Relaxed surfaces of Bi8Se3 (R-3m)

Miller indices refer to the conventional cell with roughly a = 4.4 Å, c = 65.1 Å. A slab's termination, or an adsorbate's site, needn't be the most stable one. Unless it was free, the lattice is the bulk crystal's, which may come from another functional.

A (0001) slab (8 Bi and 3 Se atoms), relaxed in RPBE with the first 7 atoms held:
11
Lattice="4.4021 0 0 -2.201 3.8123 0 0 0 33.4429" pbc="T T F"
Se 0 2.542 10.488
Bi 0 0 12.27
Se 2.201 1.271 13.745
Bi 0 2.542 16.058
Bi 0 0 17.768
Bi 2.201 1.271 20.283
Bi 0 2.542 21.987
Se 0 0 7.099
Bi 2.201 1.271 8.546
Bi 0 0 25.123
Bi 2.201 1.271 26.84

A (0001) slab with H added as an adsorbate (24 Bi, 1 H and 9 Se atoms), relaxed in RPBE with the first 24 atoms held:
34
Lattice="0 7.6246 0 -6.6031 3.8123 0 0 0 33.4429" pbc="T T F"
Bi -2.201 1.271 5.353
Bi -4.402 5.083 5.353
Bi 0 5.083 5.353
Bi 0 0 7.07
Bi -2.201 3.812 7.07
Bi -4.402 7.625 7.07
Bi -4.402 2.542 10.206
Bi 0 2.542 10.206
Bi -2.201 6.354 10.206
Bi -2.201 1.271 11.91
Bi -4.402 5.083 11.91
Bi 0 5.083 11.91
Bi 0 0 14.425
Bi -2.201 3.812 14.425
Bi -4.402 7.625 14.425
Bi -4.402 2.542 16.135
Bi 0 2.542 16.135
Bi -2.201 6.354 16.135
Se -2.201 1.271 18.448
Se -4.402 5.083 18.448
Se 0 5.083 18.448
Bi 0 0 19.923
Bi -2.201 3.812 19.923
Bi -4.402 7.625 19.923
Se -0.052 2.572 21.657
Se -2.149 6.384 21.657
Se -4.402 10.106 21.657
Bi -2.201 1.271 23.628
Bi 0 5.083 23.628
Bi -4.402 5.083 24.85
Se -1.865 3.618 25.265
Se -0.336 7.43 25.265
Se -4.402 8.013 25.265
H -4.402 5.083 26.669

A (0001) slab with H added as an adsorbate (24 Bi, 1 H and 9 Se atoms), relaxed in RPBE with the first 24 atoms held:
34
Lattice="0 7.6246 0 -6.6031 3.8123 0 0 0 33.4429" pbc="T T F"
Bi -2.201 1.271 5.353
Bi -4.402 5.083 5.353
Bi 0 5.083 5.353
Bi 0 0 7.07
Bi -2.201 3.812 7.07
Bi -4.402 7.625 7.07
Bi -4.402 2.542 10.206
Bi 0 2.542 10.206
Bi -2.201 6.354 10.206
Bi -2.201 1.271 11.91
Bi -4.402 5.083 11.91
Bi 0 5.083 11.91
Bi 0 0 14.425
Bi -2.201 3.812 14.425
Bi -4.402 7.625 14.425
Bi -4.402 2.542 16.135
Bi 0 2.542 16.135
Bi -2.201 6.354 16.135
Se -2.201 1.271 18.448
Se -4.402 5.083 18.448
Se 0 5.083 18.448
Bi 0 0 19.923
Bi -2.201 3.812 19.923
Bi -4.402 7.625 19.923
Se -4.412 2.548 21.831
Se 0.001 2.529 21.83
Se -2.19 6.36 21.829
Bi -2.393 1.383 23.635
Bi -4.209 5.195 23.634
Bi -6.602 8.675 23.635
Se -6.601 3.813 25.033
Se -2.201 3.813 25.176
Se -4.402 7.625 25.176
H -6.594 3.812 26.52

A (0001) slab with OH added as an adsorbate (24 Bi, 1 H, 1 O and 9 Se atoms), relaxed in RPBE with the first 24 atoms held:
35
Lattice="0 7.6246 0 -6.6031 3.8123 0 0 0 33.4429" pbc="T T F"
Bi -2.201 1.271 5.353
Bi -4.402 5.083 5.353
Bi 0 5.083 5.353
Bi 0 0 7.07
Bi -2.201 3.812 7.07
Bi -4.402 7.625 7.07
Bi -4.402 2.542 10.206
Bi 0 2.542 10.206
Bi -2.201 6.354 10.206
Bi -2.201 1.271 11.91
Bi -4.402 5.083 11.91
Bi 0 5.083 11.91
Bi 0 0 14.425
Bi -2.201 3.812 14.425
Bi -4.402 7.625 14.425
Bi -4.402 2.542 16.135
Bi 0 2.542 16.135
Bi -2.201 6.354 16.135
Se -2.201 1.271 18.448
Se -4.402 5.083 18.448
Se 0 5.083 18.448
Bi 0 0 19.923
Bi -2.201 3.812 19.923
Bi -4.402 7.625 19.923
Se -0.038 2.566 21.652
Se -2.156 6.38 21.657
Se -4.399 10.121 21.652
Bi -0.015 5.076 23.629
Bi -2.214 8.886 23.629
Bi -4.457 5.051 24.972
Se -1.867 3.623 25.251
Se -0.384 7.403 25.277
Se -4.399 8.008 25.251
O -4.579 4.981 27.067
H -3.811 5.424 27.469

A (0001) slab with OH added as an adsorbate (24 Bi, 1 H, 1 O and 9 Se atoms), relaxed in RPBE with the first 27 atoms held:
35
Lattice="0 7.6246 0 -6.6031 3.8123 0 0 0 33.4429" pbc="T T F"
Se 0 0 5.849
Se -2.201 3.812 5.849
Se -4.402 7.625 5.849
Bi -2.201 1.271 7.296
Bi -4.402 5.083 7.296
Bi 0 5.083 7.296
Se -4.402 2.542 9.238
Se 0 2.542 9.238
Se -2.201 6.354 9.238
Bi 0 0 11.02
Bi -2.201 3.812 11.02
Bi -4.402 7.625 11.02
Se -2.201 1.271 12.495
Se -4.402 5.083 12.495
Se 0 5.083 12.495
Bi -4.402 2.542 14.808
Bi 0 2.542 14.808
Bi -2.201 6.354 14.808
Bi 0 0 16.518
Bi -2.201 3.812 16.518
Bi -4.402 7.625 16.518
Bi -2.201 1.271 19.033
Bi -4.402 5.083 19.033
Bi 0 5.083 19.033
Bi -4.402 2.542 20.737
Bi 0 2.542 20.737
Bi -2.201 6.354 20.737
Bi -4.214 7.516 23.519
Bi -1.971 3.707 23.621
Bi -6.397 11.291 23.621
Bi -4.195 5.044 25.293
Bi -2.064 8.735 25.293
Bi -0.013 5.091 25.542
O -1.751 6.094 26.677
H -1.614 6.015 27.638

A (0001) slab (24 Bi and 9 Se atoms), relaxed in RPBE with the first 24 atoms held:
33
Lattice="0 7.6246 0 -6.6031 3.8123 0 0 0 33.4429" pbc="T T F"
Bi -2.201 1.271 5.353
Bi -4.402 5.083 5.353
Bi 0 5.083 5.353
Bi 0 0 7.07
Bi -2.201 3.812 7.07
Bi -4.402 7.625 7.07
Bi -4.402 2.542 10.206
Bi 0 2.542 10.206
Bi -2.201 6.354 10.206
Bi -2.201 1.271 11.91
Bi -4.402 5.083 11.91
Bi 0 5.083 11.91
Bi 0 0 14.425
Bi -2.201 3.812 14.425
Bi -4.402 7.625 14.425
Bi -4.402 2.542 16.135
Bi 0 2.542 16.135
Bi -2.201 6.354 16.135
Se -2.201 1.271 18.448
Se -4.402 5.083 18.448
Se 0 5.083 18.448
Bi 0 0 19.923
Bi -2.201 3.812 19.923
Bi -4.402 7.625 19.923
Se -0.001 2.542 21.749
Se -2.2 6.355 21.749
Se -4.402 10.165 21.749
Bi -2.2 1.271 23.683
Bi -4.402 5.083 23.692
Bi -6.602 8.896 23.683
Se -2.199 3.812 25.135
Se -4.401 7.626 25.135
Se -0.001 7.624 25.136

A (0001) slab with N added as an adsorbate (24 Bi, 1 N and 9 Se atoms), relaxed in RPBE with the first 24 atoms held:
34
Lattice="0 7.6246 0 -6.6031 3.8123 0 0 0 33.4429" pbc="T T F"
Bi -2.201 1.271 5.353
Bi -4.402 5.083 5.353
Bi 0 5.083 5.353
Bi 0 0 7.07
Bi -2.201 3.812 7.07
Bi -4.402 7.625 7.07
Bi -4.402 2.542 10.206
Bi 0 2.542 10.206
Bi -2.201 6.354 10.206
Bi -2.201 1.271 11.91
Bi -4.402 5.083 11.91
Bi 0 5.083 11.91
Bi 0 0 14.425
Bi -2.201 3.812 14.425
Bi -4.402 7.625 14.425
Bi -4.402 2.542 16.135
Bi 0 2.542 16.135
Bi -2.201 6.354 16.135
Se -2.201 1.271 18.448
Se -4.402 5.083 18.448
Se 0 5.083 18.448
Bi 0 0 19.923
Bi -2.201 3.812 19.923
Bi -4.402 7.625 19.923
Se -2.139 6.39 21.643
Se -4.455 2.598 21.718
Se -6.58 6.28 21.718
Bi -0.108 4.961 23.689
Bi -2.357 8.854 23.692
Bi -4.39 5.082 23.877
Se -2.111 3.723 25.193
Se -4.434 7.74 25.193
N -5.571 4.393 25.529
Se -0.508 7.326 25.463

A (0001) slab with N added as an adsorbate (24 Bi, 1 N and 9 Se atoms), relaxed in RPBE with the first 27 atoms held:
34
Lattice="0 7.6246 0 -6.6031 3.8123 0 0 0 33.4429" pbc="T T F"
Se 0 0 5.849
Se -2.201 3.812 5.849
Se -4.402 7.625 5.849
Bi -2.201 1.271 7.296
Bi -4.402 5.083 7.296
Bi 0 5.083 7.296
Se -4.402 2.542 9.238
Se 0 2.542 9.238
Se -2.201 6.354 9.238
Bi 0 0 11.02
Bi -2.201 3.812 11.02
Bi -4.402 7.625 11.02
Se -2.201 1.271 12.495
Se -4.402 5.083 12.495
Se 0 5.083 12.495
Bi -4.402 2.542 14.808
Bi 0 2.542 14.808
Bi -2.201 6.354 14.808
Bi 0 0 16.518
Bi -2.201 3.812 16.518
Bi -4.402 7.625 16.518
Bi -2.201 1.271 19.033
Bi -4.402 5.083 19.033
Bi 0 5.083 19.033
Bi -4.402 2.542 20.737
Bi 0 2.542 20.737
Bi -2.201 6.354 20.737
Bi -6.598 3.816 23.374
Bi -2.202 3.806 23.374
Bi -4.417 7.633 23.374
Bi -4.057 5.288 25.362
Bi -0.358 5.29 25.367
Bi -2.206 8.494 25.362
N -2.21 6.359 26.085

A (0001) slab with N added as an adsorbate (24 Bi, 1 N and 9 Se atoms), relaxed in RPBE with the first 24 atoms held:
34
Lattice="0 7.6246 0 -6.6031 3.8123 0 0 0 33.4429" pbc="T T F"
Bi -2.201 1.271 5.353
Bi -4.402 5.083 5.353
Bi 0 5.083 5.353
Bi 0 0 7.07
Bi -2.201 3.812 7.07
Bi -4.402 7.625 7.07
Bi -4.402 2.542 10.206
Bi 0 2.542 10.206
Bi -2.201 6.354 10.206
Bi -2.201 1.271 11.91
Bi -4.402 5.083 11.91
Bi 0 5.083 11.91
Bi 0 0 14.425
Bi -2.201 3.812 14.425
Bi -4.402 7.625 14.425
Bi -4.402 2.542 16.135
Bi 0 2.542 16.135
Bi -2.201 6.354 16.135
Se -2.201 1.271 18.448
Se -4.402 5.083 18.448
Se 0 5.083 18.448
Bi 0 0 19.923
Bi -2.201 3.812 19.923
Bi -4.402 7.625 19.923
Se 0 2.542 21.458
Se -4.402 2.542 21.683
Se -2.201 6.354 21.683
N 0 2.542 23.347
Bi -1.949 1.416 24.169
Bi 0 4.792 24.169
Bi -4.654 5.229 24.169
Se 0 0.057 25.662
Se -2.152 3.784 25.662
Se -4.451 7.596 25.662

A (0001) slab with C added as an adsorbate (24 Bi, 1 C and 9 Se atoms), relaxed in RPBE with the first 24 atoms held:
34
Lattice="0 7.6246 0 -6.6031 3.8123 0 0 0 33.4429" pbc="T T F"
Bi -2.201 1.271 5.353
Bi -4.402 5.083 5.353
Bi 0 5.083 5.353
Bi 0 0 7.07
Bi -2.201 3.812 7.07
Bi -4.402 7.625 7.07
Bi -4.402 2.542 10.206
Bi 0 2.542 10.206
Bi -2.201 6.354 10.206
Bi -2.201 1.271 11.91
Bi -4.402 5.083 11.91
Bi 0 5.083 11.91
Bi 0 0 14.425
Bi -2.201 3.812 14.425
Bi -4.402 7.625 14.425
Bi -4.402 2.542 16.135
Bi 0 2.542 16.135
Bi -2.201 6.354 16.135
Se -2.201 1.271 18.448
Se -4.402 5.083 18.448
Se 0 5.083 18.448
Bi 0 0 19.923
Bi -2.201 3.812 19.923
Bi -4.402 7.625 19.923
Se -2.195 6.37 21.703
Se -6.498 6.42 21.778
Se -4.597 10.186 21.835
Bi -2.025 8.72 23.485
Bi -4.613 4.969 23.782
Bi -6.204 8.592 24.06
C -0.092 0.957 24.795
Se -3.983 7.474 25.241
Se -0.839 2.567 25.715
Se -5.917 10.953 25.894

A (0001) slab with C added as an adsorbate (24 Bi, 1 C and 9 Se atoms), relaxed in RPBE with the first 24 atoms held:
34
Lattice="0 7.6246 0 -6.6031 3.8123 0 0 0 33.4429" pbc="T T F"
Bi -2.201 1.271 5.353
Bi -4.402 5.083 5.353
Bi 0 5.083 5.353
Bi 0 0 7.07
Bi -2.201 3.812 7.07
Bi -4.402 7.625 7.07
Bi -4.402 2.542 10.206
Bi 0 2.542 10.206
Bi -2.201 6.354 10.206
Bi -2.201 1.271 11.91
Bi -4.402 5.083 11.91
Bi 0 5.083 11.91
Bi 0 0 14.425
Bi -2.201 3.812 14.425
Bi -4.402 7.625 14.425
Bi -4.402 2.542 16.135
Bi 0 2.542 16.135
Bi -2.201 6.354 16.135
Se -2.201 1.271 18.448
Se -4.402 5.083 18.448
Se 0 5.083 18.448
Bi 0 0 19.923
Bi -2.201 3.812 19.923
Bi -4.402 7.625 19.923
Se -2.116 6.403 21.674
Se -4.447 2.572 21.793
Se -6.599 6.3 21.793
Bi -0.109 4.875 23.626
Bi -2.435 8.905 23.626
Bi -4.296 5.144 23.84
Se -2.111 3.676 25.188
Se -4.475 7.77 25.188
C -5.618 4.381 25.437
Se -0.527 7.32 25.619

A (0001) slab with C added as an adsorbate (24 Bi, 1 C and 9 Se atoms), relaxed in RPBE with the first 24 atoms held:
34
Lattice="0 7.6246 0 -6.6031 3.8123 0 0 0 33.4429" pbc="T T F"
Bi -2.201 1.271 5.353
Bi -4.402 5.083 5.353
Bi 0 5.083 5.353
Bi 0 0 7.07
Bi -2.201 3.812 7.07
Bi -4.402 7.625 7.07
Bi -4.402 2.542 10.206
Bi 0 2.542 10.206
Bi -2.201 6.354 10.206
Bi -2.201 1.271 11.91
Bi -4.402 5.083 11.91
Bi 0 5.083 11.91
Bi 0 0 14.425
Bi -2.201 3.812 14.425
Bi -4.402 7.625 14.425
Bi -4.402 2.542 16.135
Bi 0 2.542 16.135
Bi -2.201 6.354 16.135
Se -2.201 1.271 18.448
Se -4.402 5.083 18.448
Se 0 5.083 18.448
Bi 0 0 19.923
Bi -2.201 3.812 19.923
Bi -4.402 7.625 19.923
Se -4.399 2.543 21.529
Se -0.001 2.54 21.615
Se -2.203 6.354 21.615
C -4.387 2.55 23.43
Bi -2.505 1.466 24.393
Bi -4.384 4.722 24.393
Bi -6.263 9.092 24.407
Se -2.309 3.75 25.936
Se -6.461 3.756 25.94
Se -4.38 7.776 25.94
